Relaxed point defects in Sr7W4O19 (C2/m)

Each is one defect in a periodic cell, named by the atoms that it adds and removes. Nearby atoms may have rearranged, and its site needn't be the most stable one. Unless it was free, the lattice is the bulk crystal's, which may come from another functional.

V in place of one W atom (O57Sr21VW11, charge -2, atomic moments summing to 0.9 μB), loosely relaxed in r2SCAN:
90
Lattice="-1.4906 0 10.3359 6.8632 -8.3958 0.0035 6.8632 8.3958 0.0035" pbc="T T T"
Sr 13.718 0 0.008
Sr 6.823 -2.732 0.053
Sr 6.821 2.73 0.053
Sr 2.747 -2.806 0.933
Sr 9.516 -0.003 0.942
Sr 2.751 2.797 0.934
O 9.385 -2.803 1.14
O 9.386 2.82 1.14
O 2.475 0.004 1.168
O 4.982 -4.228 1.335
O 5.015 -1.372 1.289
O 11.857 -1.421 1.336
O 5.016 1.379 1.293
O 11.847 1.429 1.336
O 4.974 4.236 1.332
W 6.094 -5.59 1.872
V 6.064 0 1.949
W 6.094 5.59 1.873
O 7.496 -6.96 2.227
O 7.522 -4.275 2.205
O 7.506 4.262 2.208
O 7.512 6.945 2.228
O 7.531 -1.405 2.27
O 7.546 1.395 2.263
W 8.815 -2.76 2.903
W 1.954 -0.001 2.933
W 8.815 2.761 2.903
Sr 5.242 -2.707 3.445
Sr 5.239 2.711 3.446
O 3.002 -4.233 3.549
Sr 12.08 0.002 3.499
O 9.898 -1.441 3.601
O 3.002 -1.349 3.595
O 2.995 1.357 3.588
O 9.903 1.448 3.605
O 3.007 4.24 3.552
O 5.693 -5.598 3.68
O 5.696 0.011 3.693
O 5.692 5.607 3.681
O 0.72 0 4.436
O 7.61 -2.853 4.452
O 7.608 2.85 4.45
Sr 8.059 0.002 4.644
Sr 8.109 -5.554 4.68
Sr 8.11 5.559 4.679
Sr 4.119 -5.561 5.622
Sr 4.118 5.566 5.623
Sr 4.153 0.003 5.668
O 4.626 -2.803 5.898
O 11.521 -0.001 5.917
O 4.625 2.804 5.899
O 6.543 -5.596 6.662
O 2.352 -1.451 6.734
O 9.227 -1.355 6.736
O 6.527 0.001 6.659
O 9.228 1.356 6.736
O 2.351 1.453 6.734
O 6.542 5.599 6.661
O 9.217 -4.242 6.766
Sr 6.998 -2.783 6.839
Sr 6.997 2.782 6.84
O 9.217 4.243 6.766
Sr 0.184 0.001 6.862
W 3.399 -2.788 7.419
W 10.267 0 7.399
W 3.399 2.789 7.42
O 4.712 -6.941 8.112
O 4.715 -4.245 8.109
O 4.712 -1.358 8.118
O 4.714 1.362 8.12
O 4.713 4.25 8.108
O 4.712 6.944 8.115
W 6.139 -5.587 8.478
W 6.158 0.001 8.52
W 6.139 5.588 8.478
O 7.242 -4.219 9.001
O 0.374 -1.432 9.009
O 7.283 -1.385 8.965
O 0.375 1.434 9.008
O 7.283 1.386 8.969
O 7.244 4.22 8.996
O 2.843 -2.819 9.177
O 9.724 0.001 9.168
O 2.842 2.823 9.177
Sr 9.52 -2.789 9.436
Sr 9.521 2.788 9.436
Sr 2.75 -0.001 9.621
O 5.355 -5.605 10.33
O 5.465 -0.002 10.316
O 5.358 5.602 10.332

V in place of one W atom (O114Sr42VW23, charge -1), loosely relaxed in r2SCAN:
180
Lattice="-13.7263 0 -0.0069 -5.3726 8.3958 -10.3393 -5.3726 -8.3958 -10.3393" pbc="T T T"
O -17.595 0 -20.675
Sr -24.431 0 -20.619
Sr -14.878 0 -19.759
O -22.011 0 -19.462
W -18.372 0 -18.814
O -10.114 -1.515 -18.457
O -16.95 -1.349 -18.452
O -16.95 1.349 -18.453
O -10.113 1.517 -18.457
V -22.397 0 -17.729
Sr -19.252 -2.791 -17.186
Sr -12.32 0 -17.172
Sr -19.252 2.791 -17.186
O -14.586 -1.444 -17.098
O -21.442 -1.335 -17.145
O -21.441 1.335 -17.144
O -14.587 1.444 -17.098
O -11.942 -2.814 -16.98
O -18.771 0 -17.003
O -11.942 2.815 -16.98
O -9.939 0.001 -16.282
O -16.866 -2.798 -16.247
O -16.866 2.798 -16.247
Sr -9.5 -2.714 -16.033
Sr -16.365 0 -15.991
Sr -9.5 2.712 -16.033
Sr -20.375 0 -15.064
Sr -13.485 -2.801 -15.009
Sr -13.485 2.8 -15.009
O -19.852 -2.788 -14.782
O -12.977 -0.001 -14.764
O -19.852 2.787 -14.782
O -11.063 -2.788 -14.02
O -17.936 -0.001 -14.028
O -11.063 2.787 -14.02
O -15.261 -4.245 -13.91
O -8.399 -4.15 -13.917
O -15.261 -1.354 -13.916
O -8.397 -1.438 -13.909
Sr -10.578 0 -13.855
O -15.261 1.354 -13.916
O -8.396 1.438 -13.909
O -8.399 4.15 -13.917
O -15.261 4.244 -13.91
Sr -17.474 -2.8 -13.835
Sr -17.474 2.799 -13.835
W -14.216 -5.602 -13.253
W -7.352 -2.799 -13.259
W -14.216 0 -13.255
W -7.352 2.799 -13.259
W -14.216 5.601 -13.253
O -19.755 -4.245 -12.581
O -12.894 -4.146 -12.56
O -12.9 -1.454 -12.558
O -19.758 -1.35 -12.565
O -19.758 1.349 -12.565
O -12.9 1.453 -12.558
O -12.894 4.146 -12.56
O -19.756 4.245 -12.581
W -18.332 -5.598 -12.192
W -11.468 -2.794 -12.208
W -18.338 0 -12.216
W -11.468 2.793 -12.208
W -18.332 5.598 -12.192
O -17.225 -6.973 -11.664
O -10.362 -7.021 -11.677
O -17.229 -4.222 -11.677
O -10.366 -4.168 -11.674
O -17.232 -1.374 -11.682
O -10.368 -1.421 -11.674
O -17.232 1.373 -11.682
O -10.368 1.42 -11.674
O -17.229 4.221 -11.677
O -10.366 4.167 -11.674
O -17.225 6.973 -11.664
O -10.362 7.02 -11.677
O -14.75 -5.602 -11.486
O -7.891 -2.795 -11.493
O -14.753 0 -11.491
O -7.891 2.795 -11.493
O -14.75 5.601 -11.486
Sr -8.074 -5.593 -11.227
Sr -14.973 -2.822 -11.231
Sr -8.086 0 -11.247
Sr -14.973 2.821 -11.231
Sr -8.074 5.593 -11.227
Sr -12.233 -5.596 -10.341
O -5.391 -5.586 -10.348
O -12.236 -2.799 -10.336
Sr -5.382 -2.809 -10.324
Sr -12.24 0 -10.339
O -5.377 0 -10.339
O -12.236 2.799 -10.336
Sr -5.382 2.809 -10.324
Sr -12.234 5.596 -10.341
O -5.391 5.586 -10.348
Sr -16.41 -5.679 -9.362
Sr -9.504 -2.804 -9.428
Sr -16.393 0 -9.432
Sr -9.504 2.804 -9.428
Sr -16.41 5.679 -9.362
O -9.731 -5.591 -9.183
O -16.588 -2.793 -9.186
O -9.726 0 -9.184
O -16.588 2.793 -9.186
O -9.731 5.59 -9.183
O -14.101 -7.026 -9.015
O -7.267 -6.967 -8.996
O -14.108 -4.176 -8.999
O -7.238 -4.217 -9.011
O -14.108 -1.426 -9.002
O -7.248 -1.371 -9
O -14.108 1.426 -9.002
O -7.248 1.372 -9
O -14.108 4.176 -8.999
O -7.238 4.217 -9.011
O -14.101 7.026 -9.015
O -7.267 6.968 -8.996
W -13.008 -2.801 -8.469
W -6.14 0 -8.465
W -13.008 2.801 -8.469
W -6.143 -5.617 -8.446
W -6.143 5.618 -8.446
O -4.74 -4.215 -8.106
O -11.581 -4.144 -8.11
O -11.581 -1.451 -8.112
O -4.715 -1.34 -8.114
O -4.715 1.341 -8.114
O -11.581 1.451 -8.112
O -11.581 4.144 -8.11
O -4.739 4.216 -8.106
W -10.257 -5.596 -7.414
W -17.131 -2.811 -7.42
W -10.261 0 -7.417
W -17.131 2.811 -7.42
W -10.257 5.596 -7.414
O -16.087 -4.169 -6.763
O -9.221 -4.237 -6.754
Sr -7.001 -2.81 -6.845
O -16.08 -1.451 -6.764
O -9.216 -1.356 -6.759
Sr -13.884 0 -6.842
O -9.216 1.356 -6.759
O -16.08 1.45 -6.764
Sr -7.001 2.81 -6.845
O -16.087 4.169 -6.762
O -9.221 4.237 -6.754
O -13.41 -2.798 -6.656
O -6.55 0 -6.655
O -13.41 2.798 -6.656
O -4.628 -2.774 -5.902
O -11.493 0 -5.907
O -4.628 2.775 -5.902
Sr -10.999 -2.794 -5.651
Sr -4.129 0 -5.658
Sr -10.999 2.793 -5.651
Sr -14.973 -2.799 -4.679
Sr -8.103 0 -4.678
Sr -14.973 2.799 -4.679
O -7.612 -2.797 -4.422
O -14.474 0 -4.432
O -7.612 2.797 -4.422
O -12.557 -2.794 -3.672
O -5.69 -0.001 -3.678
O -12.557 2.794 -3.672
O -9.887 -1.441 -3.575
O -3.019 -1.356 -3.566
O -9.887 1.441 -3.575
O -3.019 1.355 -3.567
Sr -5.218 -2.81 -3.501
Sr -12.099 0 -3.49
Sr -5.218 2.809 -3.501
W -1.974 0 -2.905
O -14.381 -1.448 -2.224
O -7.521 -1.345 -2.218
O -7.521 1.345 -2.218
O -14.381 1.447 -2.225
W -6.089 0 -1.867
O -2.515 0 -1.141
Sr -9.593 0 -0.888

As in place of one W atom (AsO57Sr21W11, charge -1), loosely relaxed in r2SCAN:
90
Lattice="-1.4906 0 10.3359 6.8632 -8.3958 0.0035 6.8632 8.3958 0.0035" pbc="T T T"
O 6.845 -5.583 0.004
Sr 6.842 -2.748 0.036
O 6.942 -0.001 0.04
Sr 13.715 -0.001 0.006
Sr 6.843 2.748 0.034
O 6.844 5.58 0.003
Sr 2.73 -2.785 0.921
Sr 9.535 -0.003 0.918
Sr 2.729 2.781 0.92
O 9.36 -2.795 1.154
O 2.491 0 1.158
O 9.36 2.796 1.154
O 4.965 -4.218 1.346
O 11.847 -1.435 1.341
O 5.112 -1.333 1.322
O 5.114 1.331 1.323
O 11.845 1.433 1.341
O 4.964 4.217 1.346
W 6.079 -5.583 1.875
As 6.167 -0.002 1.883
W 6.079 5.58 1.874
O 7.507 -6.939 2.224
O 7.498 -4.237 2.225
O 7.532 -1.291 2.222
O 7.532 1.29 2.223
O 7.495 4.234 2.225
O 7.509 6.936 2.223
W 8.825 -2.78 2.922
W 1.957 -0.001 2.922
W 8.824 2.777 2.921
Sr 5.253 -2.686 3.452
Sr 12.077 -0.001 3.501
Sr 5.253 2.683 3.453
O 3.002 -4.253 3.555
O 2.996 -1.357 3.583
O 9.889 -1.448 3.598
O 5.725 0 3.635
O 2.996 1.356 3.581
O 9.888 1.447 3.598
O 3.003 4.252 3.556
O 5.684 -5.605 3.685
O 5.684 5.605 3.685
O 7.603 -2.806 4.434
O 0.722 0 4.427
O 7.602 2.807 4.435
Sr 8.06 -0.002 4.648
Sr 8.096 -5.584 4.683
Sr 8.096 5.581 4.683
Sr 4.158 -0.001 5.62
Sr 4.134 -5.578 5.655
Sr 4.134 5.576 5.656
O 4.632 -2.784 5.907
O 11.509 -0.002 5.922
O 4.632 2.78 5.907
O 6.546 -5.599 6.666
O 2.355 -1.445 6.734
O 6.531 -0.001 6.675
O 2.355 1.442 6.734
O 6.547 5.598 6.665
O 9.217 -4.253 6.755
Sr 7.007 -2.793 6.846
O 9.22 -1.358 6.754
O 9.22 1.356 6.754
Sr 7.006 2.79 6.846
O 9.217 4.249 6.756
Sr 0.18 -0.001 6.867
W 3.396 -2.785 7.417
W 10.262 -0.001 7.41
W 3.397 2.783 7.416
O 4.713 -6.943 8.119
O 4.714 -4.246 8.106
O 4.709 -1.348 8.138
O 4.71 1.348 8.138
O 4.712 4.245 8.104
O 4.715 6.942 8.119
W 6.135 -5.59 8.48
W 6.14 -0.001 8.503
W 6.135 5.587 8.48
O 7.245 -4.222 9.003
O 0.37 -1.438 9.02
O 7.263 -1.38 8.979
O 0.371 1.435 9.019
O 7.264 1.378 8.981
O 7.245 4.22 9.002
O 2.847 -2.807 9.18
O 9.727 -0.002 9.181
O 2.847 2.804 9.18
Sr 9.516 -2.797 9.432
Sr 9.516 2.795 9.432
Sr 2.764 -0.002 9.585

As in place of one W atom (AsO57Sr21W11, charge +1), loosely relaxed in r2SCAN:
90
Lattice="-1.4906 0 10.3359 6.8632 -8.3958 0.0035 6.8632 8.3958 0.0035" pbc="T T T"
O 6.921 -5.675 0.079
Sr 2.727 -2.921 0.844
Sr 2.84 2.921 0.798
Sr 9.556 -0.024 0.861
O 2.356 0.357 1.115
O 9.452 2.733 1.143
O 9.274 -2.842 1.158
O 5.058 -4.085 1.341
O 5.107 1.426 1.338
O 4.944 4.259 1.302
O 11.91 -1.394 1.357
O 4.773 -1.235 1.361
O 12.094 1.377 1.445
W 6.079 -5.455 1.857
W 6.099 -0.031 1.855
W 6.115 5.6 1.861
O 7.714 6.538 2.082
O 7.242 -1.662 2.191
O 7.687 1.086 2.238
O 7.344 3.937 2.175
O 7.766 -4.717 2.286
As 2.422 0.176 2.782
W 8.799 -2.796 2.944
W 8.817 2.808 2.887
O 0.686 0.602 3.156
O 2.925 -4.132 3.435
Sr 5.151 -2.668 3.523
O 9.723 -1.327 3.469
Sr 11.911 0.015 3.525
O 3.124 1.519 3.529
Sr 5.261 2.865 3.47
O 5.706 -5.524 3.657
O 2.968 -1.158 3.651
O 5.709 -0.002 3.676
O 9.929 1.548 3.66
O 3.076 4.382 3.662
O 5.717 5.623 3.678
O 7.547 -2.943 4.391
O 7.626 2.719 4.435
O 0.457 0.256 4.571
Sr 8.097 5.709 4.629
Sr 8.129 -5.561 4.719
Sr 8.093 0.138 4.701
Sr 4.118 -5.523 5.639
Sr 4.147 0.112 5.673
Sr 4.158 5.658 5.685
O 4.604 -2.904 5.899
O 11.446 -0.055 5.933
O 4.616 2.683 5.884
O 6.549 0.092 6.647
O 6.521 -5.521 6.664
O 9.156 -1.292 6.742
O 9.163 4.305 6.736
O 6.564 5.74 6.658
O 9.26 -4.184 6.763
Sr 7.012 -2.779 6.819
O 2.39 -1.374 6.773
O 2.305 1.499 6.756
Sr 6.99 2.842 6.821
Sr 0.096 0.029 6.912
O 9.262 1.439 6.868
W 3.38 -2.774 7.399
W 10.248 -0.001 7.435
W 3.404 2.821 7.384
O 4.848 -1.472 8.03
O 4.87 4.137 7.969
O 4.837 -7.072 8.122
O 4.6 1.216 8.143
O 4.612 6.852 8.132
O 4.591 -4.389 8.182
W 6.134 0.007 8.443
W 6.136 -5.594 8.461
W 6.142 5.594 8.47
O 7.186 -4.172 8.98
O 7.295 -1.319 8.989
O 7.17 1.414 9.005
O 0.447 1.488 8.979
O 7.308 4.268 8.982
O 0.32 -1.394 9.057
O 2.889 -2.707 9.174
O 9.739 0.059 9.224
O 2.925 2.909 9.163
Sr 9.482 2.725 9.31
Sr 9.533 -2.787 9.436
Sr 2.639 -0.012 9.42
Sr 5.394 -2.754 10.232
O 5.285 5.475 10.248
O 5.358 -0.121 10.331
Sr 5.322 2.806 10.292
Sr 5.35 8.364 10.322

As in place of one W atom (AsO57Sr21W11, atomic moments summing to 0.9 μB), loosely relaxed in r2SCAN:
90
Lattice="-1.4906 0 10.3359 6.8632 -8.3958 0.0035 6.8632 8.3958 0.0035" pbc="T T T"
Sr 6.88 -2.789 0.006
Sr 6.877 2.782 0.012
O 6.897 -0.014 0.06
Sr 2.71 -2.789 0.896
Sr 9.579 -0.006 0.899
Sr 2.714 2.778 0.898
O 9.353 -2.79 1.164
O 2.536 -0.001 1.152
O 9.355 2.807 1.167
O 11.855 -1.438 1.334
O 5.061 -1.282 1.341
O 5.086 1.298 1.337
O 11.838 1.45 1.331
O 4.998 -4.185 1.388
O 4.977 4.199 1.383
W 6.087 -5.588 1.878
As 6.206 0.003 1.88
W 6.085 5.584 1.88
O 7.507 -6.967 2.184
O 7.544 -4.281 2.245
O 7.459 -1.337 2.18
O 7.51 1.286 2.186
O 7.537 6.925 2.187
O 7.504 4.239 2.254
W 8.843 -2.815 2.938
W 1.963 -0.002 2.91
W 8.845 2.812 2.941
Sr 5.237 -2.688 3.486
Sr 12.075 0.003 3.502
Sr 5.241 2.692 3.482
O 3.027 -4.247 3.589
O 3.004 -1.352 3.583
O 9.854 -1.424 3.562
O 5.735 0.003 3.62
O 2.993 1.365 3.566
O 9.876 1.442 3.579
O 3.041 4.263 3.595
O 5.699 -5.642 3.688
O 5.692 5.655 3.688
O 7.605 -2.796 4.421
O 0.728 -0.006 4.413
O 7.607 2.776 4.426
Sr 8.104 -5.6 4.691
Sr 8.065 0.009 4.666
Sr 8.101 5.611 4.691
Sr 4.152 0.002 5.62
Sr 4.146 -5.591 5.672
Sr 4.147 5.594 5.674
O 4.634 -2.755 5.915
O 11.499 -0.005 5.925
O 4.634 2.744 5.913
O 6.558 -5.613 6.666
O 9.222 -4.258 6.744
O 6.532 0.003 6.684
O 9.22 4.257 6.745
O 6.557 5.612 6.666
Sr 7.014 -2.796 6.848
O 2.356 -1.435 6.763
O 9.213 -1.356 6.757
O 2.356 1.433 6.763
O 9.215 1.357 6.763
Sr 7.011 2.791 6.85
Sr 0.174 -0.002 6.863
W 3.398 -2.788 7.418
W 10.255 -0.002 7.418
W 3.4 2.786 7.418
O 4.713 -6.941 8.119
O 4.725 -4.247 8.078
O 4.727 4.241 8.075
O 4.709 6.933 8.122
O 4.712 -1.348 8.153
O 4.711 1.346 8.16
W 6.136 -5.595 8.476
W 6.135 -0.002 8.496
W 6.136 5.591 8.476
O 7.244 -4.223 9.004
O 0.365 -1.437 9.032
O 7.254 -1.376 8.998
O 0.368 1.434 9.029
O 7.25 1.37 9.009
O 7.246 4.219 9
O 2.867 -2.824 9.191
O 9.728 -0.002 9.186
O 2.864 2.824 9.189
Sr 9.522 -2.808 9.432
Sr 9.521 2.801 9.431
Sr 2.742 0.003 9.503
O 5.34 -5.557 10.333
Sr 12.225 -0.003 10.339
O 5.341 5.544 10.334

As in place of one W atom (AsO57Sr21W11, charge +3), loosely relaxed in r2SCAN:
90
Lattice="-1.4906 0 10.3359 6.8632 -8.3958 0.0035 6.8632 8.3958 0.0035" pbc="T T T"
O 6.955 5.594 0.034
Sr 2.763 -2.644 0.835
Sr 9.699 -0.03 0.822
Sr 2.723 2.805 0.845
O 9.181 -2.571 1.118
O 2.645 0.08 1.107
O 4.828 -4.362 1.259
O 11.86 -1.455 1.297
O 11.917 1.35 1.344
O 8.985 2.359 1.255
O 5.024 4.234 1.335
O 5.178 -1.451 1.442
O 5.509 1.429 1.485
As 6.2 -0.112 1.563
W 6.079 -5.615 1.805
W 6.125 5.611 1.825
O 7.662 -6.78 2.169
O 7.355 -4.041 2.158
O 7.506 7.095 2.178
O 7.653 4.341 2.293
O 7.665 -0.487 2.35
W 8.842 -2.821 2.903
W 2.028 0.017 2.857
W 8.869 2.836 3.006
Sr 5.171 -3.011 3.428
O 2.954 4.161 3.41
O 3.032 -1.373 3.464
Sr 12.119 -0.022 3.489
Sr 5.146 2.864 3.492
O 5.729 -5.63 3.629
O 9.912 -1.509 3.569
O 3.115 1.335 3.574
O 9.909 1.462 3.611
O 3.035 -4.248 3.683
O 5.683 0.213 3.665
O 5.736 5.618 3.652
O 7.507 2.467 4.211
O 7.595 -2.687 4.328
O 5.771 -0.897 4.389
O 0.817 0.088 4.393
Sr 8.111 -5.67 4.671
Sr 8.116 5.733 4.652
Sr 8.269 -0.013 4.778
Sr 4.191 -5.604 5.677
Sr 4.185 5.637 5.674
Sr 4.054 0.14 5.764
O 4.631 -2.976 5.885
O 11.511 -0.045 5.895
O 4.602 2.834 5.92
O 6.581 -5.517 6.633
O 6.614 0.233 6.631
O 6.585 5.613 6.644
O 2.373 -1.429 6.696
O 9.18 4.26 6.749
O 9.229 -4.168 6.777
Sr 6.996 -2.772 6.786
O 9.239 -1.334 6.779
Sr 0.144 0.02 6.82
O 9.277 1.392 6.79
O 2.303 1.519 6.816
Sr 7.019 2.824 6.802
W 3.399 -2.795 7.363
W 10.306 0.012 7.419
W 3.386 2.867 7.433
O 4.808 -1.354 7.916
O 4.823 -6.978 8.057
O 4.679 -4.287 8.108
O 4.667 1.333 8.132
O 4.773 4.254 8.114
O 4.734 6.922 8.133
W 6.188 -5.586 8.43
W 6.179 0.044 8.38
W 6.193 5.612 8.446
O 7.285 -1.322 8.892
O 7.238 -4.188 8.995
O 0.407 -1.39 8.972
O 7.216 1.418 9.005
O 0.43 1.47 8.991
O 7.306 4.258 9.014
O 2.928 -2.693 9.147
O 9.793 0.055 9.187
O 2.882 2.868 9.214
Sr 2.675 0.039 9.307
Sr 9.497 2.79 9.343
Sr 9.506 -2.764 9.366
Sr 5.349 -2.829 10.206
Sr 5.373 2.871 10.245
O 5.364 -5.58 10.302
O 5.347 -0.144 10.275
Sr -1.463 0.009 10.287

As in place of one W atom (AsO57Sr21W11, charge +2, atomic moments summing to 0.9 μB), loosely relaxed in r2SCAN:
90
Lattice="-1.4906 0 10.3359 6.8632 -8.3958 0.0035 6.8632 8.3958 0.0035" pbc="T T T"
O 6.949 5.655 0.011
Sr 9.69 -0.044 0.831
Sr 2.722 2.773 0.82
Sr 2.772 -2.629 0.857
O 9.214 -2.634 1.134
O 2.635 0.096 1.123
O 4.799 -4.355 1.312
O 11.848 -1.452 1.31
O 5.18 -1.445 1.259
O 11.927 1.368 1.338
O 8.955 2.338 1.262
O 5.066 4.236 1.293
As 6.2 -0.12 1.555
O 5.526 1.421 1.622
W 6.077 -5.583 1.827
W 6.15 5.636 1.808
O 7.657 -6.753 2.211
O 7.292 -3.973 2.191
O 7.718 4.408 2.237
O 7.477 7.13 2.171
O 7.657 -0.592 2.314
W 8.804 -2.803 2.913
W 2.024 0.052 2.878
W 8.904 2.887 3.005
O 9.76 -4.227 3.445
Sr 5.209 -2.89 3.459
O 3.01 -1.38 3.454
Sr 12.124 -0.019 3.484
Sr 5.119 2.958 3.488
O 9.92 -1.506 3.56
O 5.542 -0.361 3.584
O 3.098 1.336 3.61
O 9.883 1.472 3.618
O 5.742 5.59 3.636
O 5.721 -5.615 3.652
O 3.109 -4.217 3.652
O 5.843 0.755 4.267
O 7.567 2.683 4.254
O 7.582 -2.598 4.361
O 0.803 0.053 4.409
Sr 8.107 -5.712 4.685
Sr 8.111 5.692 4.656
Sr 8.271 -0.062 4.77
Sr 4.197 -5.651 5.673
Sr 4.072 -0.09 5.729
Sr 4.175 5.596 5.673
O 4.609 -2.769 5.889
O 11.502 0.024 5.888
O 4.616 3.007 5.908
O 6.584 -5.655 6.641
O 6.62 -0.197 6.631
O 6.57 5.503 6.641
O 9.242 4.177 6.739
O 9.183 -4.258 6.77
Sr 7.018 -2.823 6.803
O 2.297 -1.501 6.762
O 9.291 -1.405 6.812
Sr 0.136 -0.013 6.823
O 9.222 1.316 6.758
O 2.398 1.426 6.773
Sr 7.006 2.773 6.79
W 3.389 -2.84 7.383
W 10.307 -0.007 7.425
W 3.417 2.817 7.397
O 4.866 1.424 7.947
O 4.823 -4.191 8.043
O 4.675 -6.867 8.119
O 4.629 -1.263 8.103
O 4.866 7.036 8.077
O 4.639 4.36 8.184
W 6.169 -5.6 8.439
W 6.181 -0.031 8.382
W 6.186 5.583 8.446
O 7.311 1.308 8.915
O 7.315 -4.276 9.003
O 0.466 -1.471 8.98
O 7.199 -1.431 8.989
O 0.351 1.388 8.986
O 7.23 4.169 8.997
O 2.899 -2.902 9.158
O 9.791 -0.061 9.192
O 2.94 2.666 9.193
Sr 2.659 0.006 9.283
Sr 9.508 -2.776 9.39
Sr 9.499 2.804 9.37
Sr 5.363 -2.86 10.211
Sr 5.358 2.812 10.243
O 5.382 -5.527 10.333
Sr -1.467 0.014 10.298
O 5.369 0.093 10.285
